Relaxed structures: F-43m LiZnN(110) on Pm-3m Ca3PN(110)

2 cells of LiZnN(110) on 1 of Ca3PN(110), with [001] along [001]; the film is strained by −3.3% and −3.3% in the plane and +2.1% along its normal. The learned potential PET-MAD placed the film on the substrate, for up to three pairs of terminations. DFT then relaxed up to 6 Å on each side of the interface, with the rest of the substrate held and the rest of the film rigid, and the same atoms of each slab alone.

The interface (21 Ca, 26 Li, 33 N, 7 P and 26 Zn atoms), relaxed in r2SCAN+rVV10:
113
Lattice="4.6974 0 0 0 6.6432 0 0 0 60.48" pbc="T T F"
Ca 2.343 5.434 7.228
Ca 4.695 3.083 8.263
N 2.345 3.471 8.288
P 4.69 6.525 8.574
Ca 2.348 1.42 9.751
Ca 2.348 4.696 10.255
N 2.346 6.624 11.644
Ca 0 0.044 11.655
P 4.691 3.273 11.717
Ca 2.349 1.661 13.298
Ca 2.349 4.982 13.298
P 0 0 14.959
Ca 0 3.322 14.959
N 2.349 3.322 14.959
Ca 2.349 1.661 16.62
Ca 2.349 4.982 16.62
Ca 0 0 18.281
N 2.349 0 18.281
P 0 3.322 18.281
Ca 2.349 1.661 19.942
Ca 2.349 4.982 19.942
P 0 0 21.602
Ca 0 3.322 21.602
N 2.349 3.322 21.602
Ca 2.349 1.661 23.263
Ca 2.349 4.982 23.263
Ca 4.697 0.038 24.892
N 2.348 6.628 24.914
P 4.695 3.297 24.961
Ca 2.343 4.863 26.43
Ca 2.349 1.479 26.71
P 0.008 6.604 27.879
Ca 0.003 3.25 28.136
N 2.339 3.453 28.383
Ca 2.395 5.775 29.501
Zn 2.393 2.689 30.083
Li 4.021 0.717 31.628
N 2.945 5.627 31.628
N 2.663 2.236 31.803
Li 4.024 3.974 31.786
Zn 1.75 0.254 32.354
Li 1.808 4.242 32.372
N 0.302 0.696 33.502
Li 1.407 2.348 33.46
N 0.283 3.937 33.514
Zn 3.92 5.623 33.542
Zn 3.805 2.332 33.572
Zn 1.493 4.078 35.147
Zn 1.524 0.591 35.194
N 2.665 2.315 35.235
Li 3.872 0.657 35.28
Li 3.849 3.976 35.281
N 2.75 5.648 35.28
N 0.376 0.661 36.981
Li 1.539 2.322 36.981
Zn 3.881 2.323 36.981
N 0.376 3.983 36.981
Li 1.539 5.644 36.981
Zn 3.881 5.644 36.981
Zn 1.532 0.662 38.735
Li 3.888 0.662 38.735
N 2.724 2.322 38.735
Zn 1.532 3.983 38.735
Li 3.888 3.983 38.735
N 2.724 5.644 38.735
N 0.376 0.661 40.489
Li 1.539 2.322 40.489
Zn 3.881 2.323 40.489
N 0.376 3.983 40.489
Li 1.539 5.644 40.489
Zn 3.881 5.644 40.489
Zn 1.532 0.662 42.243
Li 3.888 0.662 42.243
N 2.724 2.322 42.243
Zn 1.532 3.983 42.243
Li 3.888 3.983 42.243
N 2.724 5.644 42.243
N 0.376 0.661 43.997
Li 1.539 2.322 43.997
Zn 3.881 2.323 43.996
N 0.376 3.983 43.997
Li 1.539 5.644 43.997
Zn 3.881 5.644 43.996
Zn 1.532 0.662 45.75
Li 3.888 0.662 45.751
N 2.724 2.322 45.75
Zn 1.532 3.983 45.75
Li 3.888 3.983 45.751
N 2.724 5.644 45.75
N 0.376 0.661 47.504
Li 1.539 2.322 47.504
Zn 3.881 2.323 47.504
N 0.376 3.983 47.504
Li 1.539 5.644 47.504
Zn 3.881 5.644 47.504
Zn 1.56 0.662 49.2
N 2.735 2.323 49.243
Zn 1.56 3.984 49.2
N 2.735 5.644 49.243
Li 3.908 0.662 49.3
Li 3.908 3.983 49.3
Li 1.517 2.323 50.865
Li 1.517 5.645 50.865
N 0.376 0.662 50.982
N 0.376 3.984 50.982
Zn 3.877 2.323 51.14
Zn 3.877 5.644 51.14
Zn 1.675 0.663 52.502
Zn 1.675 3.985 52.502
N 2.687 2.324 52.759
N 2.687 5.646 52.759
Li 3.774 0.664 53.309
Li 3.774 3.986 53.309

The strained slab of F-43m LiZnN(110) alone (26 Li, 26 N and 26 Zn atoms), relaxed in r2SCAN+rVV10:
78
Lattice="4.6974 0 0 0 6.6432 0 0 0 35.84" pbc="T T F"
Li 3.784 0.671 6.833
Li 3.787 3.99 6.839
N 2.69 2.331 7.379
N 2.691 5.653 7.378
Zn 1.679 0.67 7.652
Zn 1.68 3.993 7.651
Zn 3.881 2.331 9.011
Zn 3.881 5.654 9.01
N 0.374 0.671 9.168
N 0.374 3.992 9.167
Li 1.51 2.332 9.288
Li 1.509 5.653 9.29
Li 3.903 0.67 10.848
Li 3.902 3.993 10.847
N 2.731 2.332 10.911
N 2.731 5.653 10.911
Zn 1.559 0.671 10.966
Zn 1.559 3.992 10.966
N 0.372 0.67 12.657
Li 1.535 2.331 12.658
Zn 3.877 2.332 12.657
N 0.372 3.992 12.657
Li 1.535 5.653 12.658
Zn 3.877 5.653 12.657
Zn 1.528 0.671 14.411
Li 3.884 0.671 14.412
N 2.72 2.331 14.411
Zn 1.528 3.992 14.411
Li 3.884 3.992 14.412
N 2.72 5.653 14.411
N 0.372 0.67 16.165
Li 1.535 2.331 16.165
Zn 3.877 2.332 16.165
N 0.372 3.992 16.165
Li 1.535 5.653 16.165
Zn 3.877 5.653 16.165
Zn 1.528 0.671 17.919
Li 3.884 0.671 17.919
N 2.72 2.331 17.919
Zn 1.528 3.992 17.919
Li 3.884 3.992 17.919
N 2.72 5.653 17.919
N 0.372 0.67 19.673
Li 1.535 2.331 19.673
Zn 3.877 2.332 19.673
N 0.372 3.992 19.673
Li 1.535 5.653 19.673
Zn 3.877 5.653 19.673
Zn 1.528 0.671 21.427
Li 3.884 0.671 21.427
N 2.72 2.331 21.427
Zn 1.528 3.992 21.427
Li 3.884 3.992 21.427
N 2.72 5.653 21.427
N 0.372 0.67 23.181
Li 1.535 2.331 23.181
Zn 3.877 2.332 23.181
N 0.372 3.992 23.181
Li 1.535 5.653 23.181
Zn 3.877 5.653 23.181
Zn 1.556 0.671 24.876
N 2.731 2.332 24.919
Zn 1.556 3.993 24.876
N 2.731 5.653 24.919
Li 3.904 0.671 24.977
Li 3.904 3.992 24.977
Li 1.513 2.332 26.541
Li 1.513 5.654 26.541
N 0.372 0.671 26.658
N 0.372 3.993 26.658
Zn 3.873 2.332 26.816
Zn 3.873 5.653 26.816
Zn 1.671 0.672 28.179
Zn 1.671 3.994 28.179
N 2.683 2.333 28.436
N 2.683 5.655 28.436
Li 3.77 0.673 28.986
Li 3.77 3.995 28.986
